Relaxed structures: Fm-3m Ag(100) on I41/amd LuPO4(110)

10 cells of Ag(100) on 3 of LuPO4(110), with [01-1] along [001]; the film is strained by +2.4% and −1.4% in the plane and −0.6% along its normal. The learned potential PET-MAD placed the film on the substrate, for up to three pairs of terminations. DFT then relaxed up to 6 Å on each side of the interface, with the rest of the substrate held and the rest of the film rigid, and the same atoms of each slab alone.

The interface (Ag60Lu24O96P24), relaxed in r2SCAN+rVV10:
204
Lattice="3.1275 5.0178 0 -13.6397 5.0178 0 0 0 44.8" pbc="T T F"
O -1.198 1.197 6.98
O -6.845 3.81 6.971
O -1.256 3.81 6.971
O -9.249 6.215 6.98
O -3.66 6.215 6.98
O -9.306 8.828 6.971
P -1.231 2.506 7.768
P -9.282 7.524 7.768
P -3.693 7.524 7.768
Lu -10.848 5.015 7.987
Lu -5.259 5.015 7.987
Lu 0.33 5.015 7.987
O -2.505 2.234 8.666
O -5.553 2.784 8.674
O 0.037 2.784 8.674
O -10.556 7.252 8.666
O -4.966 7.252 8.666
O -8.014 7.802 8.674
O -9.297 4.673 9.483
O -3.707 4.673 9.483
O 1.882 4.673 9.483
O -12.401 5.364 9.476
O -6.812 5.364 9.476
O -1.223 5.364 9.476
P -0.001 0 10.316
Lu -4.025 2.51 10.274
Lu 1.564 2.51 10.274
P -8.052 5.018 10.316
P -2.463 5.018 10.316
Lu -6.487 7.528 10.274
O -0.203 1.262 11.16
O -7.845 3.755 11.157
O -2.256 3.755 11.157
O -8.254 6.279 11.16
O -2.665 6.279 11.16
O -10.306 8.772 11.157
O -3.007 1.259 11.861
O -5.043 3.757 11.863
O 0.546 3.757 11.863
O -11.058 6.277 11.861
O -5.469 6.277 11.861
O -7.505 8.775 11.863
Lu -6.82 2.509 12.712
Lu -1.231 2.509 12.712
P -10.845 5.018 12.712
P -5.256 5.018 12.712
P 0.333 5.018 12.712
Lu -9.281 7.527 12.712
O -12.072 4.648 13.558
O -6.483 4.648 13.558
O -0.894 4.648 13.558
O -9.618 5.388 13.558
O -4.029 5.388 13.558
O 1.56 5.388 13.558
O -5.252 2.139 14.238
O 0.337 2.139 14.238
O -2.799 2.879 14.238
O -7.714 7.157 14.238
O -10.849 7.896 14.238
O -5.26 7.896 14.238
Lu 0 0 15.084
P -4.025 2.509 15.084
P 1.564 2.509 15.084
Lu -8.051 5.018 15.084
Lu -2.462 5.018 15.084
P -6.487 7.527 15.084
O -9.823 3.773 15.929
O -4.234 3.773 15.929
O 1.355 3.773 15.929
O -11.868 6.263 15.929
O -6.278 6.263 15.929
O -0.689 6.263 15.929
O -1.022 1.245 16.61
O -7.028 3.773 16.61
O -1.439 3.773 16.61
O -9.073 6.263 16.61
O -3.484 6.263 16.61
O -9.49 8.791 16.61
P -6.82 2.509 17.455
P -1.231 2.509 17.455
Lu -10.845 5.018 17.455
Lu -5.256 5.018 17.455
Lu 0.333 5.018 17.455
P -9.281 7.527 17.455
O -2.458 2.139 18.301
O -5.593 2.879 18.301
O -0.004 2.879 18.301
O -10.508 7.157 18.301
O -4.919 7.157 18.301
O -8.055 7.896 18.301
O -9.277 4.648 18.981
O -3.688 4.648 18.981
O 1.901 4.648 18.981
O -12.413 5.388 18.981
O -6.824 5.388 18.981
O -1.235 5.388 18.981
P 0 0 19.827
Lu -4.025 2.509 19.827
Lu 1.564 2.509 19.827
P -8.051 5.018 19.827
P -2.462 5.018 19.827
Lu -6.487 7.527 19.827
O -0.204 1.268 20.674
O -7.846 3.75 20.673
O -2.257 3.75 20.674
O -8.255 6.286 20.672
O -2.666 6.286 20.672
O -10.307 8.767 20.671
O -3.002 1.268 21.368
O -5.05 3.751 21.363
O 0.542 3.751 21.369
O -11.052 6.285 21.361
O -5.467 6.285 21.366
O -7.508 8.769 21.363
Lu -1.23 2.51 22.211
P -10.843 5.019 22.206
P -5.258 5.017 22.209
P 0.334 5.019 22.214
Lu -9.281 7.528 22.204
Lu -3.693 7.526 22.207
O -12.084 4.65 23.042
O -6.495 4.645 23.049
O -9.605 5.39 23.044
O -4.017 5.387 23.044
O -0.905 4.648 23.053
O 1.573 5.39 23.053
O -10.814 7.886 23.747
O -5.286 2.155 23.751
O 0.296 2.176 23.775
O -2.757 2.846 23.771
O -7.75 7.175 23.753
O -5.22 7.871 23.764
Lu -13.629 5.022 24.545
Lu -8.054 5.017 24.547
Lu -2.468 5.016 24.543
P -4.031 2.507 24.618
P -12.067 7.534 24.618
P -6.49 7.527 24.614
O -9.767 3.815 25.395
O -4.182 3.816 25.398
O 1.451 3.806 25.435
O -11.91 6.222 25.389
O -6.356 6.228 25.411
O -0.778 6.233 25.432
Ag -1.116 2.465 27.681
Ag -7.458 3.008 27.701
Ag -3.47 4.012 27.733
Ag -9.896 4.496 27.727
Ag 0.457 4.979 27.674
Ag -5.935 5.489 27.715
Ag -12.38 5.948 27.742
Ag -2.011 6.468 27.722
Ag -8.4 6.967 27.711
Ag -10.72 8.508 27.719
Ag -0.7 0.465 29.701
Ag -3.104 1.963 29.698
Ag 0.884 2.978 29.701
Ag -5.491 3.492 29.705
Ag -1.515 4.476 29.699
Ag -7.919 4.987 29.709
Ag -3.957 5.998 29.709
Ag -10.361 6.478 29.711
Ag -6.361 7.495 29.71
Ag -8.766 8.99 29.713
Ag -1.109 2.473 31.748
Ag -3.511 3.983 31.743
Ag -9.911 4.483 31.748
Ag 0.457 4.982 31.744
Ag -5.936 5.487 31.747
Ag -12.341 5.984 31.745
Ag -1.962 6.489 31.742
Ag -10.764 8.495 31.745
Ag -7.492 2.981 31.75
Ag -8.358 6.989 31.75
Ag -0.68 0.468 33.78
Ag -3.095 1.973 33.78
Ag 0.884 2.977 33.78
Ag -5.511 3.478 33.78
Ag -1.532 4.482 33.78
Ag -7.926 4.984 33.78
Ag -3.947 5.987 33.78
Ag -10.341 6.489 33.78
Ag -6.362 7.493 33.78
Ag -8.777 8.998 33.78
Ag -1.109 2.474 35.816
Ag -7.503 2.976 35.816
Ag -3.524 3.979 35.816
Ag -9.918 4.481 35.816
Ag 0.455 4.983 35.816
Ag -5.939 5.484 35.816
Ag -12.334 5.986 35.816
Ag -1.96 6.488 35.816
Ag -8.354 6.99 35.816
Ag -10.77 8.495 35.816
Ag -0.684 0.468 37.807
Ag -3.099 1.974 37.807
Ag 0.88 2.977 37.807
Ag -5.514 3.479 37.807
Ag -1.535 4.483 37.807
Ag -7.929 4.984 37.807
Ag -3.95 5.988 37.807
Ag -10.345 6.49 37.807
Ag -6.366 7.493 37.807
Ag -8.781 8.999 37.807

The strained slab of Fm-3m Ag(100) alone (Ag60), relaxed in r2SCAN+rVV10:
60
Lattice="3.1275 5.0178 0 -13.6397 5.0178 0 0 0 24" pbc="T T F"
Ag -1.104 2.48 6.96
Ag -7.498 2.982 6.96
Ag -3.519 3.985 6.96
Ag -9.913 4.487 6.96
Ag 0.46 4.989 6.96
Ag -5.934 5.491 6.96
Ag -12.328 5.993 6.96
Ag -1.955 6.494 6.96
Ag -8.349 6.996 6.96
Ag -10.765 8.502 6.96
Ag -0.677 0.472 8.951
Ag -3.093 1.977 8.951
Ag 0.886 2.981 8.951
Ag -5.508 3.482 8.951
Ag -1.529 4.486 8.951
Ag -7.923 4.988 8.951
Ag -3.944 5.991 8.951
Ag -10.338 6.493 8.951
Ag -6.359 7.497 8.951
Ag -8.774 9.002 8.951
Ag -1.102 2.478 10.987
Ag -7.496 2.98 10.987
Ag -3.517 3.983 10.987
Ag -9.912 4.485 10.987
Ag 0.462 4.987 10.987
Ag -5.933 5.489 10.987
Ag -12.327 5.99 10.987
Ag -1.953 6.492 10.987
Ag -8.348 6.994 10.987
Ag -10.763 8.499 10.987
Ag -0.675 0.47 13.014
Ag -3.09 1.976 13.014
Ag 0.889 2.979 13.014
Ag -5.505 3.481 13.014
Ag -1.527 4.485 13.014
Ag -7.921 4.986 13.014
Ag -3.942 5.99 13.014
Ag -10.336 6.492 13.014
Ag -6.357 7.495 13.014
Ag -8.772 9.001 13.014
Ag -1.104 2.476 15.049
Ag -7.498 2.978 15.049
Ag -3.519 3.982 15.049
Ag -9.913 4.484 15.049
Ag 0.46 4.985 15.049
Ag -5.934 5.487 15.049
Ag -12.328 5.989 15.049
Ag -1.955 6.491 15.049
Ag -8.349 6.992 15.049
Ag -10.765 8.498 15.049
Ag -0.679 0.471 17.04
Ag -3.094 1.976 17.04
Ag 0.885 2.98 17.04
Ag -5.509 3.482 17.04
Ag -1.53 4.485 17.04
Ag -7.924 4.987 17.04
Ag -3.945 5.991 17.04
Ag -10.34 6.492 17.04
Ag -6.361 7.496 17.04
Ag -8.776 9.001 17.04
